Relaxed structures from a DFT study of NH2 adsorbed on TiN(111), with a full layer of O in the places of the next N

They can include metastable forms and reference structures, such as a clean host or a free molecule. Learned potentials proposed many of the starting structures, and made any amorphous part.

A slab (H2N37O24Ti48), relaxed in r2SCAN+rVV10 with the first 48 atoms held:
111
Lattice="10.3475 0 0 -5.1737 8.9612 0 0 0 26" pbc="T T F"
O 1.725 0 5
O 6.898 0 5
O -0.862 1.494 5
O 4.311 1.494 5
O 1.725 2.987 5
O 6.898 2.987 5
O -0.862 4.481 5
O 4.311 4.481 5
O -3.449 5.974 5
O 1.725 5.974 5
O -0.862 7.468 5
O 4.311 7.468 5
Ti 3.449 0 5.95
Ti 8.623 0 5.95
Ti 0.862 1.494 5.95
Ti 6.036 1.494 5.95
Ti -1.725 2.987 5.95
Ti 3.449 2.987 5.95
Ti 0.862 4.481 5.95
Ti 6.036 4.481 5.95
Ti -1.725 5.974 5.95
Ti 3.449 5.974 5.95
Ti -4.311 7.468 5.95
Ti 0.862 7.468 5.95
N 0 0 7.17
N 5.174 0 7.17
N 2.587 1.494 7.17
N 7.761 1.494 7.17
N 0 2.987 7.17
N 5.174 2.987 7.17
N -2.587 4.481 7.17
N 2.587 4.481 7.17
N 0 5.974 7.17
N 5.174 5.974 7.17
N -2.587 7.468 7.17
N 2.587 7.468 7.17
Ti 1.725 0 8.389
Ti 6.898 0 8.389
Ti -0.862 1.494 8.389
Ti 4.311 1.494 8.389
Ti 1.725 2.987 8.389
Ti 6.898 2.987 8.389
Ti -0.862 4.481 8.389
Ti 4.311 4.481 8.389
Ti -3.449 5.974 8.389
Ti 1.725 5.974 8.389
Ti -0.862 7.468 8.389
Ti 4.311 7.468 8.389
N 8.631 0.001 9.612
N 0.861 1.487 9.614
N 6.038 1.496 9.616
N -1.717 2.976 9.597
N 3.458 3.002 9.598
N 0.863 4.483 9.616
N 6.035 4.488 9.613
N -1.728 5.981 9.612
N 3.457 5.977 9.613
N -4.31 7.47 9.604
N 0.849 7.469 9.597
N -1.73 8.957 9.614
Ti 2.609 1.532 10.774
Ti 7.786 1.491 10.828
Ti -0.005 2.969 10.825
Ti 5.169 3.012 10.826
Ti -2.564 4.449 10.773
Ti 2.612 4.49 10.826
Ti -0.014 5.995 10.828
Ti 2.548 7.471 10.771
Ti -0.013 8.947 10.824
Ti 5.201 6.021 10.876
Ti -2.635 7.474 10.874
Ti -5.144 8.923 10.875
N 1.753 0.049 12.016
N -3.418 5.927 12.011
N 4.253 7.471 12.009
N -0.862 1.498 12.057
N 4.311 1.505 12.055
N 1.735 2.992 12.056
N 6.907 2.986 12.058
N -0.86 4.475 12.058
N 4.314 4.484 12.06
N 1.719 5.982 12.058
N -0.858 7.47 12.056
N 1.719 8.96 12.057
Ti 0.88 1.45 13.219
Ti 6.05 4.551 13.229
Ti -1.768 5.993 13.215
Ti 3.5 6.02 13.227
Ti 3.492 8.932 13.22
Ti -1.767 8.959 13.214
Ti 6.046 1.505 13.358
Ti -1.726 3.014 13.351
Ti 3.444 2.982 13.361
Ti 0.864 4.494 13.358
Ti 0.887 7.482 13.351
O 5.189 0.008 14.215
O 2.59 1.498 14.233
O 7.752 1.502 14.216
O 0 3.003 14.215
O 5.172 2.975 14.217
O -2.588 4.485 14.236
O 2.576 4.474 14.216
O 0.014 5.973 14.217
O 2.591 7.469 14.236
O 5.166 5.967 14.337
O 10.329 0.021 14.36
O -2.553 7.465 14.365
Ti -4.283 7.495 14.959
N -4.248 7.515 16.826
H -3.459 7.219 17.385
H 5.336 7.821 17.416

A slab (H2N37O24Ti48), relaxed in r2SCAN+rVV10 with the first 48 atoms held:
111
Lattice="10.3475 0 0 -5.1737 8.9612 0 0 0 26" pbc="T T F"
O 1.725 0 5
O 6.898 0 5
O -0.862 1.494 5
O 4.311 1.494 5
O 1.725 2.987 5
O 6.898 2.987 5
O -0.862 4.481 5
O 4.311 4.481 5
O -3.449 5.974 5
O 1.725 5.974 5
O -0.862 7.468 5
O 4.311 7.468 5
Ti 3.449 0 5.95
Ti 8.623 0 5.95
Ti 0.862 1.494 5.95
Ti 6.036 1.494 5.95
Ti -1.725 2.987 5.95
Ti 3.449 2.987 5.95
Ti 0.862 4.481 5.95
Ti 6.036 4.481 5.95
Ti -1.725 5.974 5.95
Ti 3.449 5.974 5.95
Ti -4.311 7.468 5.95
Ti 0.862 7.468 5.95
N 0 0 7.17
N 5.174 0 7.17
N 2.587 1.494 7.17
N 7.761 1.494 7.17
N 0 2.987 7.17
N 5.174 2.987 7.17
N -2.587 4.481 7.17
N 2.587 4.481 7.17
N 0 5.974 7.17
N 5.174 5.974 7.17
N -2.587 7.468 7.17
N 2.587 7.468 7.17
Ti 1.725 0 8.389
Ti 6.898 0 8.389
Ti -0.862 1.494 8.389
Ti 4.311 1.494 8.389
Ti 1.725 2.987 8.389
Ti 6.898 2.987 8.389
Ti -0.862 4.481 8.389
Ti 4.311 4.481 8.389
Ti -3.449 5.974 8.389
Ti 1.725 5.974 8.389
Ti -0.862 7.468 8.389
Ti 4.311 7.468 8.389
N 8.631 0.001 9.612
N 0.861 1.488 9.614
N 6.038 1.496 9.617
N -1.717 2.976 9.598
N 3.458 3.002 9.598
N 0.863 4.483 9.616
N 6.034 4.488 9.613
N -1.729 5.981 9.612
N 3.457 5.977 9.613
N -4.31 7.469 9.604
N 0.848 7.469 9.597
N -1.73 8.957 9.614
Ti 2.609 1.532 10.774
Ti 7.785 1.491 10.828
Ti -0.005 2.97 10.825
Ti 5.168 3.012 10.827
Ti -2.565 4.449 10.773
Ti 2.612 4.49 10.825
Ti -0.014 5.995 10.829
Ti 2.548 7.471 10.77
Ti -0.014 8.947 10.823
Ti 5.201 6.021 10.877
Ti -2.635 7.473 10.875
Ti -5.145 8.923 10.873
N 1.753 0.049 12.015
N -3.419 5.928 12.012
N 4.252 7.471 12.008
N -0.862 1.497 12.058
N 4.311 1.505 12.055
N 1.735 2.992 12.056
N 6.907 2.986 12.058
N -0.861 4.475 12.058
N 4.313 4.484 12.06
N 1.719 5.981 12.057
N -0.858 7.47 12.056
N 1.718 8.959 12.057
Ti 3.407 -0.001 13.213
Ti 0.878 1.446 13.221
Ti 6.05 4.548 13.227
Ti -1.767 5.991 13.214
Ti 3.498 6.02 13.225
Ti 3.495 8.931 13.222
Ti 6.047 1.505 13.358
Ti -1.727 3.014 13.352
Ti 3.443 2.982 13.36
Ti 0.863 4.494 13.358
Ti 0.886 7.483 13.351
O 5.188 0.007 14.215
O 2.589 1.497 14.233
O 7.752 1.501 14.215
O 0 3.002 14.214
O 5.17 2.974 14.216
O -2.588 4.484 14.235
O 2.575 4.474 14.216
O 0.014 5.973 14.217
O 2.591 7.469 14.235
O 5.163 5.967 14.338
O 10.329 0.018 14.352
O -2.554 7.467 14.37
Ti -4.281 7.485 14.959
N -4.251 7.495 16.826
H -3.427 7.315 17.385
H 5.296 7.678 17.417

A slab (H2N37O24Ti48), relaxed in r2SCAN+rVV10 with the first 48 atoms held:
111
Lattice="10.3475 0 0 -5.1737 8.9612 0 0 0 26" pbc="T T F"
O 1.725 0 5
O 6.898 0 5
O -0.862 1.494 5
O 4.311 1.494 5
O 1.725 2.987 5
O 6.898 2.987 5
O -0.862 4.481 5
O 4.311 4.481 5
O -3.449 5.974 5
O 1.725 5.974 5
O -0.862 7.468 5
O 4.311 7.468 5
Ti 3.449 0 5.95
Ti 8.623 0 5.95
Ti 0.862 1.494 5.95
Ti 6.036 1.494 5.95
Ti -1.725 2.987 5.95
Ti 3.449 2.987 5.95
Ti 0.862 4.481 5.95
Ti 6.036 4.481 5.95
Ti -1.725 5.974 5.95
Ti 3.449 5.974 5.95
Ti -4.311 7.468 5.95
Ti 0.862 7.468 5.95
N 0 0 7.17
N 5.174 0 7.17
N 2.587 1.494 7.17
N 7.761 1.494 7.17
N 0 2.987 7.17
N 5.174 2.987 7.17
N -2.587 4.481 7.17
N 2.587 4.481 7.17
N 0 5.974 7.17
N 5.174 5.974 7.17
N -2.587 7.468 7.17
N 2.587 7.468 7.17
Ti 1.725 0 8.389
Ti 6.898 0 8.389
Ti -0.862 1.494 8.389
Ti 4.311 1.494 8.389
Ti 1.725 2.987 8.389
Ti 6.898 2.987 8.389
Ti -0.862 4.481 8.389
Ti 4.311 4.481 8.389
Ti -3.449 5.974 8.389
Ti 1.725 5.974 8.389
Ti -0.862 7.468 8.389
Ti 4.311 7.468 8.389
N 8.631 0 9.612
N 0.862 1.487 9.614
N 6.038 1.496 9.616
N -1.717 2.976 9.597
N 3.458 3.002 9.598
N 0.863 4.483 9.617
N 6.035 4.488 9.613
N -1.728 5.982 9.612
N 3.456 5.977 9.613
N -4.311 7.47 9.604
N 0.849 7.469 9.597
N -1.729 8.957 9.614
Ti 2.609 1.532 10.774
Ti 7.786 1.492 10.828
Ti -0.006 2.969 10.824
Ti 5.169 3.013 10.826
Ti -2.564 4.449 10.771
Ti 2.611 4.489 10.827
Ti -0.014 5.995 10.828
Ti 2.548 7.471 10.772
Ti -0.013 8.948 10.825
Ti 5.201 6.022 10.876
Ti -2.635 7.474 10.874
Ti -5.145 8.923 10.875
N 1.753 0.049 12.016
N -3.417 5.926 12.009
N 4.255 7.471 12.011
N -0.862 1.499 12.056
N 4.311 1.505 12.056
N 1.734 2.993 12.055
N 6.907 2.987 12.057
N -0.861 4.475 12.057
N 4.314 4.484 12.06
N 1.719 5.982 12.059
N -0.859 7.47 12.057
N 1.718 8.96 12.058
Ti 0.882 1.456 13.214
Ti 6.051 4.548 13.227
Ti -1.772 5.997 13.22
Ti 3.502 6.021 13.228
Ti 3.486 8.933 13.215
Ti -1.771 8.954 13.219
Ti 6.047 1.502 13.358
Ti -1.725 3.015 13.351
Ti 3.447 2.981 13.361
Ti 0.866 4.495 13.358
Ti 0.887 7.48 13.352
O 5.187 0.008 14.215
O 2.589 1.498 14.233
O 7.752 1.505 14.216
O -0.001 3.003 14.215
O 5.173 2.975 14.217
O -2.588 4.485 14.236
O 2.577 4.472 14.216
O 0.012 5.971 14.216
O 2.591 7.469 14.236
O 5.171 5.964 14.337
O 10.329 0.028 14.368
O -2.559 7.462 14.357
Ti -4.303 7.505 14.959
N -4.302 7.542 16.826
H -3.671 7.014 17.414
H 5.412 8.096 17.387

A slab (H2N37O24Ti48), relaxed in r2SCAN+rVV10 with the first 48 atoms held:
111
Lattice="10.3475 0 0 -5.1737 8.9612 0 0 0 26" pbc="T T F"
O 1.725 0 5
O 6.898 0 5
O -0.862 1.494 5
O 4.311 1.494 5
O 1.725 2.987 5
O 6.898 2.987 5
O -0.862 4.481 5
O 4.311 4.481 5
O -3.449 5.974 5
O 1.725 5.974 5
O -0.862 7.468 5
O 4.311 7.468 5
Ti 3.449 0 5.95
Ti 8.623 0 5.95
Ti 0.862 1.494 5.95
Ti 6.036 1.494 5.95
Ti -1.725 2.987 5.95
Ti 3.449 2.987 5.95
Ti 0.862 4.481 5.95
Ti 6.036 4.481 5.95
Ti -1.725 5.974 5.95
Ti 3.449 5.974 5.95
Ti -4.311 7.468 5.95
Ti 0.862 7.468 5.95
N 0 0 7.17
N 5.174 0 7.17
N 2.587 1.494 7.17
N 7.761 1.494 7.17
N 0 2.987 7.17
N 5.174 2.987 7.17
N -2.587 4.481 7.17
N 2.587 4.481 7.17
N 0 5.974 7.17
N 5.174 5.974 7.17
N -2.587 7.468 7.17
N 2.587 7.468 7.17
Ti 1.725 0 8.389
Ti 6.898 0 8.389
Ti -0.862 1.494 8.389
Ti 4.311 1.494 8.389
Ti 1.725 2.987 8.389
Ti 6.898 2.987 8.389
Ti -0.862 4.481 8.389
Ti 4.311 4.481 8.389
Ti -3.449 5.974 8.389
Ti 1.725 5.974 8.389
Ti -0.862 7.468 8.389
Ti 4.311 7.468 8.389
N 8.631 0.001 9.612
N 0.861 1.487 9.614
N 6.038 1.496 9.616
N -1.717 2.976 9.597
N 3.458 3.002 9.598
N 0.863 4.483 9.616
N 6.035 4.488 9.613
N -1.728 5.981 9.612
N 3.456 5.977 9.613
N -4.31 7.47 9.604
N 0.849 7.469 9.597
N -1.73 8.957 9.614
Ti 2.609 1.532 10.774
Ti 7.786 1.492 10.828
Ti -0.006 2.969 10.824
Ti 5.169 3.013 10.826
Ti -2.564 4.449 10.772
Ti 2.611 4.49 10.826
Ti -0.015 5.995 10.828
Ti 2.548 7.471 10.771
Ti -0.013 8.948 10.824
Ti 5.201 6.021 10.876
Ti -2.635 7.474 10.874
Ti -5.144 8.923 10.874
N 1.753 0.049 12.016
N -3.417 5.927 12.01
N 4.254 7.471 12.01
N -0.862 1.498 12.057
N 4.311 1.505 12.055
N 1.735 2.993 12.055
N 6.907 2.987 12.058
N -0.86 4.475 12.058
N 4.313 4.484 12.06
N 1.719 5.982 12.058
N -0.858 7.471 12.057
N 1.718 8.96 12.058
Ti 0.88 1.453 13.216
Ti 6.05 4.55 13.228
Ti -1.769 5.994 13.217
Ti 3.502 6.021 13.228
Ti 3.489 8.933 13.217
Ti -1.769 8.957 13.216
Ti 6.046 1.504 13.358
Ti -1.726 3.015 13.351
Ti 3.445 2.982 13.361
Ti 0.865 4.495 13.358
Ti 0.886 7.481 13.351
O 5.188 0.008 14.215
O 2.589 1.498 14.233
O 7.752 1.503 14.216
O -0.001 3.003 14.215
O 5.172 2.975 14.216
O -2.588 4.485 14.236
O 2.576 4.473 14.216
O 0.013 5.972 14.216
O 2.591 7.469 14.236
O 5.168 5.966 14.337
O 10.328 0.024 14.362
O -2.556 7.463 14.364
Ti -4.291 7.501 14.959
N -4.276 7.535 16.826
H -3.543 7.143 17.403
H 5.348 7.949 17.398

A slab (H2N37O24Ti48), relaxed in rev-vdW-DF2 with the first 48 atoms held:
111
Lattice="10.362 0 0 -5.181 8.9737 0 0 0 26.0364" pbc="T T F"
O 1.727 0 5.007
O 6.908 0 5.007
O -0.863 1.496 5.007
O 4.317 1.496 5.007
O 1.727 2.991 5.007
O 6.908 2.991 5.007
O -0.863 4.487 5.007
O 4.317 4.487 5.007
O -3.454 5.982 5.007
O 1.727 5.982 5.007
O -0.863 7.479 5.007
O 4.317 7.479 5.007
Ti 3.454 0 5.958
Ti 8.635 0 5.958
Ti 0.863 1.496 5.958
Ti 6.045 1.496 5.958
Ti -1.727 2.991 5.958
Ti 3.454 2.991 5.958
Ti 0.863 4.487 5.958
Ti 6.045 4.487 5.958
Ti -1.727 5.982 5.958
Ti 3.454 5.982 5.958
Ti -4.317 7.479 5.958
Ti 0.863 7.479 5.958
N 0 0 7.18
N 5.181 0 7.18
N 2.591 1.496 7.18
N 7.772 1.496 7.18
N 0 2.991 7.18
N 5.181 2.991 7.18
N -2.591 4.487 7.18
N 2.591 4.487 7.18
N 0 5.982 7.18
N 5.181 5.982 7.18
N -2.591 7.479 7.18
N 2.591 7.479 7.18
Ti 1.727 0 8.401
Ti 6.908 0 8.401
Ti -0.863 1.496 8.401
Ti 4.317 1.496 8.401
Ti 1.727 2.991 8.401
Ti 6.908 2.991 8.401
Ti -0.863 4.487 8.401
Ti 4.317 4.487 8.401
Ti -3.454 5.982 8.401
Ti 1.727 5.982 8.401
Ti -0.863 7.479 8.401
Ti 4.317 7.479 8.401
N 8.643 0.001 9.625
N 0.863 1.49 9.627
N 6.046 1.498 9.629
N -1.719 2.98 9.61
N 3.463 3.006 9.611
N 0.864 4.489 9.629
N 6.043 4.494 9.626
N -1.731 5.99 9.625
N 3.461 5.985 9.626
N -4.316 7.48 9.617
N 0.85 7.479 9.61
N -1.732 8.97 9.627
Ti 2.612 1.533 10.791
Ti 7.794 1.494 10.842
Ti -0.005 2.976 10.84
Ti 5.177 3.014 10.841
Ti -2.568 4.456 10.789
Ti 2.612 4.496 10.841
Ti -0.013 6.002 10.842
Ti 2.553 7.482 10.789
Ti -0.012 8.962 10.839
Ti 5.207 6.027 10.886
Ti -2.635 7.484 10.885
Ti -5.154 8.939 10.885
N 1.752 0.044 12.033
N -3.425 5.939 12.028
N 4.265 7.482 12.027
N 6.903 0 12.072
N -0.863 1.5 12.071
N 4.317 1.506 12.07
N 1.736 2.996 12.071
N 6.916 2.991 12.073
N -0.861 4.482 12.072
N 4.319 4.491 12.074
N 1.723 5.989 12.073
N -0.86 7.481 12.071
Ti 0.882 1.455 13.235
Ti 6.059 4.555 13.247
Ti -1.77 5.999 13.234
Ti 3.505 6.029 13.246
Ti 3.493 8.944 13.236
Ti -1.769 8.972 13.233
Ti 6.054 1.505 13.374
Ti -1.728 3.016 13.365
Ti 3.451 2.987 13.374
Ti 0.866 4.5 13.374
Ti 0.885 7.49 13.364
O 5.194 0.006 14.242
O 7.764 1.504 14.243
O -0.001 3.005 14.242
O 5.179 2.98 14.243
O 2.581 4.481 14.243
O 0.011 5.981 14.243
O 2.592 1.498 14.258
O -2.592 4.493 14.261
O 2.596 7.48 14.261
O 10.342 0.024 14.387
O 5.174 5.973 14.36
O -2.557 7.474 14.391
Ti -4.293 7.51 14.992
N -4.275 7.527 16.869
H -3.511 7.17 17.445
H 5.336 7.894 17.455

A slab (H2N37O24Ti48), relaxed in vdW-DF2 with the first 48 atoms held:
111
Lattice="10.6041 0 0 -5.3021 9.1834 0 0 0 26.6448" pbc="T T F"
O 1.768 0 5.124
O 7.069 0 5.124
O -0.883 1.531 5.124
O 4.418 1.531 5.124
O 1.768 3.061 5.124
O 7.069 3.061 5.124
O -0.883 4.592 5.124
O 4.418 4.592 5.124
O -3.535 6.122 5.124
O 1.768 6.122 5.124
O -0.883 7.653 5.124
O 4.418 7.653 5.124
Ti 3.534 0 6.098
Ti 8.837 0 6.098
Ti 0.883 1.531 6.098
Ti 6.186 1.531 6.098
Ti -1.768 3.061 6.098
Ti 3.534 3.061 6.098
Ti 0.883 4.592 6.098
Ti 6.186 4.592 6.098
Ti -1.768 6.122 6.098
Ti 3.534 6.122 6.098
Ti -4.418 7.653 6.098
Ti 0.883 7.653 6.098
N 0 0 7.348
N 5.302 0 7.348
N 2.651 1.531 7.348
N 7.953 1.531 7.348
N 0 3.061 7.348
N 5.302 3.061 7.348
N -2.651 4.592 7.348
N 2.651 4.592 7.348
N 0 6.122 7.348
N 5.302 6.122 7.348
N -2.651 7.653 7.348
N 2.651 7.653 7.348
Ti 1.768 0 8.597
Ti 7.069 0 8.597
Ti -0.883 1.531 8.597
Ti 4.418 1.531 8.597
Ti 1.768 3.061 8.597
Ti 7.069 3.061 8.597
Ti -0.883 4.592 8.597
Ti 4.418 4.592 8.597
Ti -3.535 6.122 8.597
Ti 1.768 6.122 8.597
Ti -0.883 7.653 8.597
Ti 4.418 7.653 8.597
N -1.759 3.05 9.828
N 3.543 3.076 9.829
N -1.771 6.126 9.849
N -4.418 7.654 9.834
N 0.869 7.654 9.828
N 3.54 9.182 9.849
N 0.883 1.526 9.851
N 6.187 1.532 9.857
N 0.884 4.593 9.857
N 6.186 4.597 9.85
N 3.538 6.125 9.85
N -1.771 9.181 9.851
Ti -2.622 4.543 11.047
Ti 2.593 7.654 11.049
Ti 7.989 1.535 11.095
Ti 2.682 1.585 11.05
Ti -0.017 3.036 11.092
Ti 5.286 3.09 11.094
Ti 2.683 4.591 11.094
Ti -0.015 6.156 11.096
Ti 5.338 6.185 11.149
Ti -2.72 7.658 11.148
Ti -5.264 9.127 11.149
Ti -0.013 9.157 11.093
N 1.8 0.057 12.298
N -0.882 1.533 12.35
N 4.413 1.546 12.349
N 1.782 3.064 12.348
N 7.084 3.061 12.35
N -3.499 6.066 12.293
N 4.353 7.656 12.293
N -0.888 4.581 12.351
N 4.421 4.597 12.354
N 1.76 6.136 12.351
N -0.883 7.655 12.351
N 1.76 9.175 12.352
Ti 0.895 1.479 13.527
Ti 6.19 4.676 13.544
Ti -1.822 6.157 13.533
Ti 3.605 6.168 13.543
Ti -1.82 9.164 13.53
Ti 3.586 9.155 13.529
Ti 6.198 1.54 13.631
Ti 0.888 4.607 13.631
Ti 3.529 3.048 13.784
Ti -1.771 3.093 13.777
Ti 0.913 7.664 13.779
O 2.656 1.54 14.577
O 7.952 1.552 14.552
O 5.291 3.05 14.552
O -0.013 3.076 14.552
O -2.65 4.592 14.581
O 2.646 4.576 14.551
O 0.018 6.13 14.551
O 2.65 7.654 14.581
O 0.019 9.181 14.552
O 10.598 0.003 14.707
O 5.31 6.132 14.676
O -2.648 7.647 14.701
Ti -4.405 7.691 15.354
N -4.399 7.719 17.26
H -3.72 7.245 17.848
H 5.529 8.216 17.832

A slab (H2N37O24Ti48), relaxed in RPBE with the first 48 atoms held:
111
Lattice="10.4686 0 0 -5.2343 9.066 0 0 0 26.3042" pbc="T T F"
O 1.745 0 5.058
O 6.979 0 5.058
O -0.872 1.512 5.058
O 4.361 1.512 5.058
O 1.745 3.022 5.058
O 6.979 3.022 5.058
O -0.872 4.533 5.058
O 4.361 4.533 5.058
O -3.489 6.044 5.058
O 1.745 6.044 5.058
O -0.872 7.555 5.058
O 4.361 7.555 5.058
Ti 3.489 0 6.02
Ti 8.724 0 6.02
Ti 0.872 1.512 6.02
Ti 6.107 1.512 6.02
Ti -1.745 3.022 6.02
Ti 3.489 3.022 6.02
Ti 0.872 4.533 6.02
Ti 6.107 4.533 6.02
Ti -1.745 6.044 6.02
Ti 3.489 6.044 6.02
Ti -4.361 7.555 6.02
Ti 0.872 7.555 6.02
N 0 0 7.254
N 5.234 0 7.254
N 2.617 1.512 7.254
N 7.852 1.512 7.254
N 0 3.022 7.254
N 5.234 3.022 7.254
N -2.617 4.533 7.254
N 2.617 4.533 7.254
N 0 6.044 7.254
N 5.234 6.044 7.254
N -2.617 7.555 7.254
N 2.617 7.555 7.254
Ti 1.745 0 8.487
Ti 6.979 0 8.487
Ti -0.872 1.512 8.487
Ti 4.361 1.512 8.487
Ti 1.745 3.022 8.487
Ti 6.979 3.022 8.487
Ti -0.872 4.533 8.487
Ti 4.361 4.533 8.487
Ti -3.489 6.044 8.487
Ti 1.745 6.044 8.487
Ti -0.872 7.555 8.487
Ti 4.361 7.555 8.487
N 8.731 0.001 9.724
N 0.871 1.507 9.726
N 6.108 1.513 9.73
N -1.737 3.011 9.709
N 3.498 3.037 9.71
N 0.873 4.536 9.73
N 6.105 4.539 9.725
N 3.495 6.046 9.725
N -1.748 6.051 9.724
N -4.36 7.558 9.715
N 0.859 7.556 9.709
N -1.748 9.063 9.726
Ti 2.64 1.551 10.899
Ti -2.595 4.5 10.897
Ti 2.577 7.558 10.897
Ti 7.878 1.511 10.957
Ti -0.008 3.004 10.953
Ti 5.227 3.047 10.955
Ti 2.642 4.54 10.955
Ti -0.013 6.068 10.956
Ti 5.262 6.092 11.001
Ti -2.666 7.562 11
Ti -5.204 9.028 11
Ti -0.012 9.05 10.952
N -3.459 6 12.149
N 4.308 7.559 12.148
N 1.772 0.047 12.153
N 6.976 -0.001 12.199
N -0.871 1.515 12.198
N 4.36 1.521 12.195
N 1.755 3.026 12.195
N 6.988 3.023 12.198
N -0.871 4.53 12.199
N 4.365 4.538 12.201
N 1.742 6.052 12.198
N -0.87 7.558 12.197
Ti 3.443 0 13.356
Ti 0.894 1.467 13.358
Ti 6.123 4.609 13.372
Ti -1.794 6.064 13.36
Ti 3.548 6.096 13.372
Ti 3.536 9.033 13.363
Ti 6.121 1.522 13.52
Ti 3.484 3.014 13.533
Ti -1.746 3.056 13.52
Ti 0.875 4.551 13.52
Ti 0.903 7.571 13.518
O 5.258 0.006 14.387
O 2.621 1.518 14.403
O 7.841 1.53 14.39
O -0.006 3.046 14.387
O 5.226 3.002 14.39
O -2.617 4.536 14.406
O 2.604 4.517 14.39
O 0.022 6.045 14.389
O 2.62 7.557 14.406
O 10.455 0.013 14.54
O 5.232 6.042 14.511
O -2.597 7.552 14.545
Ti -4.338 7.586 15.166
N -4.327 7.593 17.061
H -3.565 7.243 17.642
H 5.391 7.955 17.648
